Crystal record: SrCaGe2N2 (P21/m)

This crystal was built from CaGeN (P4/nmm; itself a constructed crystal) by making a 2 + 2 superlattice of Ca and Sr (100) planes (on the ordered crystal's own axes).

Structure relaxed by r2SCAN in a DFT program. Relaxed separately: the hybrid HSE06 and PBEsol.

Computing times, on virtual CPUs of a shared AMD EPYC server
Method | k-points | One run
r2SCAN | 8×4×4 | 2 min on 1 CPU
PBEsol | 8×4×4 | 67 s on 1 CPU
HSE06 | 8×4×4 | 87 s on 4 CPUs
One run is the wall time to compute the 12-atom cell from scratch, at fixed geometry with those k-points, plus any analysis of its bands, orbitals and charges, which differs between methods.

HSE06 tends to make a metal's bands too wide and its moments too large, so a GGA is often nearer to measurement. The density of states is a broadened average over interpolated bands, and can be 20% or more from the value at the Fermi level itself.

{"space_group": "P21/m (No. 11)", "abc_angstrom": [7.314, 3.741, 7.542], "angles": [90, 90.27, 90], "sites": [["N", "2e", 0.8208, 0.25, 0.3601], ["N", "2e", 0.1782, 0.75, 0.1131], ["Sr", "2e", 0.164, 0.25, 0.3734], ["Ca", "2e", 0.1551, 0.25, 0.8791], ["Ge", "2e", 0.5724, 0.25, 0.3647], ["Ge", "2e", 0.4296, 0.75, 0.1181]]}

Formation energy (eV/atom): r2SCAN gives −0.721, HSE06 gives −0.563, PBEsol gives −0.701
Volume per atom (Å³): r2SCAN gives 17.20, HSE06 gives 17.12, PBEsol gives 16.79
Bulk modulus (GPa): r2SCAN gives 78, HSE06 gives 78, PBEsol gives 80
Density of states within 0.4 eV of E_F (states/eV per atom): r2SCAN gives 0.18, HSE06 gives 0.16, PBEsol gives 0.19
Shear modulus (GPa): r2SCAN gives 46, PBEsol gives 48
Debye temperature from elasticity (K): r2SCAN gives 395, PBEsol gives 400

It has no band gap in r2SCAN, and the states at the Fermi level are mainly Ge p and N p. It has none in HSE06 either.

At 0 K, PBEsol finds no imaginary vibration at the zone centre.